Relaxed point defects in PbZrO3 (Pbam)

Each is one defect in a periodic cell, named by the atoms that it adds and removes. Nearby atoms may have rearranged, and its site needn't be the most stable one. Unless it was free, the lattice is the bulk crystal's, which may come from another functional.

Li in place of one Pb atom (LiO48Pb15Zr16, charge -1), loosely relaxed in r2SCAN:
80
Lattice="-5.9167 0 8.221 5.9167 0 8.221 0 11.8255 0" pbc="T T T"
O 0.205 2.791 1.748
O -0.17 8.978 1.814
Zr 1.411 4.4 2.022
Zr -1.415 7.365 2.057
O -0.005 5.886 2.164
O -0.017 11.785 2.457
Pb 1.161 1.45 4.103
O -1.289 1.845 4.11
O 1.605 4.07 4.092
Pb 1.815 7.362 4.07
O -1.627 7.733 4.107
O 1.347 9.974 4.109
Pb -1.147 10.381 4.113
Pb -1.82 4.419 4.161
O -2.974 5.924 5.789
O 2.936 5.921 5.793
O 0.007 11.818 5.792
O -0.03 5.876 6.029
O -2.922 11.808 5.951
O 2.978 11.819 5.991
Zr 1.433 4.438 6.148
Zr 1.559 10.36 6.148
Zr -1.537 1.467 6.166
Zr 4.418 1.472 6.18
Zr -1.425 7.373 6.16
Zr -4.368 10.392 6.179
O -2.715 3.135 6.335
O 0.207 2.804 6.405
O 3.149 3.086 6.379
O -3.139 8.735 6.392
O 2.792 8.738 6.42
O -0.169 8.985 6.42
O -1.185 1.149 8.219
O 4.679 1.144 8.218
Pb 1.224 1.539 8.216
Li -5.365 1.978 8.22
Pb -1.739 4.385 8.218
Pb 4.16 4.386 8.213
O -4.099 4.772 8.217
O 1.781 4.751 8.219
O -1.779 7.043 8.219
O 4.132 7.023 8.219
Pb -4.174 7.463 8.22
Pb 1.763 7.462 8.222
Pb -1.173 10.275 8.219
Pb 4.754 10.304 8.22
O -4.704 10.631 8.218
O 1.192 10.689 8.216
O 0.211 2.801 10.033
O -3.134 8.739 10.042
O 2.798 8.745 10.014
O -0.164 8.982 10.016
O -2.711 3.14 10.103
O 3.153 3.091 10.056
Zr -1.54 1.466 10.271
Zr 4.416 1.469 10.254
Zr 1.43 4.441 10.288
Zr -1.423 7.373 10.278
Zr -4.369 10.391 10.259
Zr 1.556 10.36 10.285
O 2.97 -0.001 10.446
O -0.036 5.871 10.408
O -2.93 11.814 10.487
O -2.98 5.93 10.646
O 2.935 5.923 10.643
O 0.006 11.819 10.644
Pb 1.158 1.451 12.328
O -1.289 1.849 12.326
O 1.606 4.068 12.342
Pb -1.816 4.425 12.274
O -1.627 7.735 12.33
O 1.348 9.974 12.325
Pb -1.148 10.381 12.326
Pb 1.813 7.355 12.374
O -0.014 11.786 13.978
O 0.001 5.891 14.268
Zr 1.411 4.398 14.413
Zr -1.414 7.364 14.381
O -0.174 8.983 14.619
O 0.203 2.794 14.691

Li in place of one Pb atom (LiO48Pb15Zr16, charge +1), loosely relaxed in r2SCAN:
80
Lattice="-5.9167 0 8.221 5.9167 0 8.221 0 11.8255 0" pbc="T T T"
O -0.226 9.024 1.82
Zr -1.404 7.331 2.022
O -0.038 5.807 2.142
O 0.076 0.182 2.358
O 0.734 3.11 3.301
Pb -1.697 4.286 3.94
Li 0.546 1.191 4.028
O -1.519 1.763 4.08
O 1.589 4.063 4.074
O -1.6 7.753 4.082
O 1.293 10.002 4.09
Pb 1.781 7.456 4.155
Pb -1.146 10.159 4.187
O 2.956 5.859 5.676
O 0.099 0.127 5.757
O -2.975 5.964 5.818
Zr -1.497 1.435 6.097
O 0.092 5.984 6.09
Zr 1.522 10.426 6.135
Zr 4.352 1.469 6.155
Zr 1.427 4.428 6.245
Zr -1.413 7.343 6.158
O -0.273 9.095 6.247
O -2.947 11.807 6.178
O 3.049 11.76 6.161
O 3.155 3.136 6.342
O 2.711 8.695 6.341
O -3.123 8.769 6.391
O 0.06 2.949 6.485
O -2.822 3.04 6.454
Pb -4.642 1.347 7.874
Pb -1.652 4.263 8.102
O -1.177 1.113 8.213
Pb 1.129 1.441 8.217
Pb 4.238 4.282 8.198
O -4.237 4.778 8.177
O 1.843 4.76 8.226
O -1.745 7.147 8.22
O 4.128 7.079 8.175
Pb 1.76 7.457 8.195
Pb -4.153 7.55 8.193
Pb 4.708 10.208 8.171
Pb -1.327 10.318 8.166
O -4.729 10.639 8.22
O 1.105 10.611 8.183
O 4.766 1.538 8.271
O -2.791 3.073 9.889
O 0.192 2.84 10.026
O 2.759 8.73 10.016
O 3.338 3.193 10.134
O -3.186 8.744 10.053
O -0.276 9.076 10.146
Zr -4.303 4.556 10.186
Zr 1.478 10.309 10.237
O 2.89 11.805 10.241
Zr 4.296 1.302 10.281
Zr -1.574 1.471 10.265
Zr 1.44 4.463 10.276
Zr -1.432 7.376 10.263
Zr -4.418 10.422 10.276
O -2.838 11.705 10.398
O 0.03 5.941 10.452
O 0.027 0.047 10.586
O 2.94 5.961 10.636
O -2.939 5.92 10.662
Pb -1.244 10.339 12.111
Pb 1.116 1.5 12.305
O -1.328 1.764 12.324
O 1.654 4.08 12.291
Pb 1.824 7.323 12.289
O -1.68 7.812 12.315
O 1.321 10.088 12.315
Pb -1.581 4.443 12.508
O -0.056 5.874 14.08
O 0.104 0.139 14.255
Zr 1.469 4.453 14.348
Zr -1.44 7.371 14.34
Zr 1.512 10.329 14.329
O 0.157 2.891 14.448
O -0.18 8.976 14.642

Li in place of one Pb atom (LiO48Pb15Zr16, charge +3), loosely relaxed in r2SCAN:
80
Lattice="-5.9167 0 8.221 5.9167 0 8.221 0 11.8255 0" pbc="T T T"
O -0.329 2.768 0.768
O -0.104 8.83 1.664
O -0.38 5.391 1.836
Zr -1.49 7.356 2.075
Zr -1.553 1.376 2.182
O -0.081 11.765 2.434
O -1.275 1.89 4.105
O 1.446 4.046 4.085
Pb 1.78 7.527 4.11
O -1.391 7.574 4.075
O 1.362 10.028 4.142
Pb -1.765 4.469 4.196
Pb -1.06 10.284 4.212
Pb 1.268 1.461 4.351
O 2.864 5.974 5.709
O -3.032 6.003 5.785
O -0.073 11.754 5.822
O -3.075 0.163 6.058
O 2.849 0.24 6.145
Zr 1.439 4.484 6.149
Zr -1.526 1.479 6.204
Zr -4.467 4.374 6.231
O -0.104 5.763 6.177
Zr -1.416 7.388 6.179
Zr -4.354 10.364 6.163
Zr 1.595 10.392 6.227
O 0.397 2.687 6.349
O -2.6 3.237 6.322
O -3.026 8.818 6.397
O -0.076 8.948 6.401
O 2.894 8.807 6.539
O 3.48 3.362 6.686
Li -4.848 1.061 7.512
O -1.174 1.199 8.232
Pb -1.687 4.462 8.183
O -4.074 4.821 8.194
O 4.083 6.67 8.17
O -1.731 7.023 8.242
Pb -4.191 7.492 8.206
Pb 1.671 7.469 8.248
Pb 4.811 10.24 8.231
Pb -1.188 10.341 8.233
O 1.184 10.716 8.243
O -4.65 10.787 8.219
Pb 1.246 1.51 8.31
O 1.77 4.767 8.278
O 5.123 1.516 8.354
Pb 4.027 4.484 8.536
O 2.915 8.784 9.919
O -2.964 3.003 10.029
O -0.094 8.93 10.01
O 3.157 3.162 10.063
O -3.116 8.774 10.058
O 0.132 2.812 10.16
Zr -4.362 10.44 10.238
Zr -1.601 1.504 10.269
Zr -4.373 4.478 10.259
Zr -1.456 7.452 10.272
Zr 1.529 10.342 10.315
O 2.888 0.083 10.382
Zr 1.326 4.475 10.352
O -2.89 11.765 10.511
O -0.153 5.859 10.597
O -3.116 5.961 10.619
O 2.787 6.023 10.63
O -0.056 11.77 10.625
Pb 1.201 1.571 12.334
O 1.654 4.082 12.341
Pb -1.196 10.498 12.28
O -1.436 1.824 12.378
Pb -1.62 4.609 12.439
Pb 1.648 7.244 12.421
O -1.671 7.752 12.353
O 1.31 10.033 12.351
O -0.079 5.795 14.11
O -0.104 11.774 14.199
Zr -1.439 1.556 14.36
O 0.405 2.643 14.43
Zr -1.44 7.366 14.377
O -0.082 8.864 14.789

Li in place of one Pb atom (LiO48Pb15Zr16, charge +2, atomic moments summing to 0.9 μB), relaxed in r2SCAN:
80
Lattice="-5.9167 0 8.221 5.9167 0 8.221 0 11.8255 0" pbc="T T T"
O -0.205 2.305 0.72
O -0.126 8.915 1.716
O -0.175 5.655 2.062
Zr -1.416 7.34 2.077
Zr -1.576 1.371 2.22
O -0.08 11.781 2.455
O -1.277 1.913 4.135
O 1.461 4.022 4.085
O -1.557 7.671 4.109
O 1.344 10.028 4.126
Pb -1.779 4.473 4.169
Pb 1.818 7.531 4.172
Pb -1.098 10.276 4.199
Pb 1.248 1.445 4.342
O 2.888 5.961 5.74
O -3.038 5.986 5.822
O -0.062 11.773 5.812
O -3.048 0.125 6.05
O 2.851 0.176 6.09
Zr 1.422 4.466 6.142
O -0.088 5.815 6.116
Zr -1.54 1.473 6.202
Zr -4.481 4.361 6.235
Zr -1.431 7.38 6.195
Zr -4.373 10.383 6.163
Zr 1.563 10.373 6.214
O 0.337 2.71 6.366
O -2.651 3.199 6.363
O 3.333 3.261 6.392
O 2.839 8.768 6.432
O -0.122 8.971 6.386
O -3.058 8.826 6.462
Li -4.897 1.169 7.637
O -1.161 1.181 8.224
Pb -1.717 4.425 8.2
O 1.796 4.727 8.238
O -4.127 4.792 8.223
O 4.108 6.887 8.208
O -1.752 7.027 8.248
Pb -4.181 7.502 8.21
Pb -1.217 10.316 8.221
Pb 4.794 10.251 8.243
O 1.187 10.701 8.236
O -4.716 10.845 8.222
O 4.78 1.367 8.291
Pb 1.241 1.507 8.286
Pb 4.135 4.422 8.345
Pb 1.744 7.428 8.267
O -2.919 3.037 10.011
O -3.12 8.79 10.031
O 2.849 8.762 9.985
O -0.156 8.997 10.039
O 0.18 2.809 10.115
O 3.245 3.167 10.098
Zr -1.599 1.507 10.243
Zr -4.374 10.439 10.242
Zr 1.395 4.466 10.314
Zr -4.325 4.567 10.313
Zr -1.42 7.427 10.28
Zr 1.532 10.328 10.303
O 2.874 0.061 10.425
O -0.039 5.911 10.474
O -2.896 11.782 10.489
O 2.866 5.99 10.637
O -0.035 11.804 10.641
O -3.023 5.975 10.655
Pb -1.188 10.441 12.226
Pb 1.167 1.535 12.287
O -1.387 1.829 12.316
O 1.634 4.097 12.343
Pb 1.775 7.304 12.356
O -1.64 7.75 12.35
O 1.319 10.009 12.353
Pb -1.618 4.535 12.545
O -0.089 11.767 14.107
O -0.124 5.756 14.195
Zr -1.471 1.499 14.29
Zr -1.414 7.38 14.392
O 0.316 2.664 14.479
O -0.086 8.89 14.787
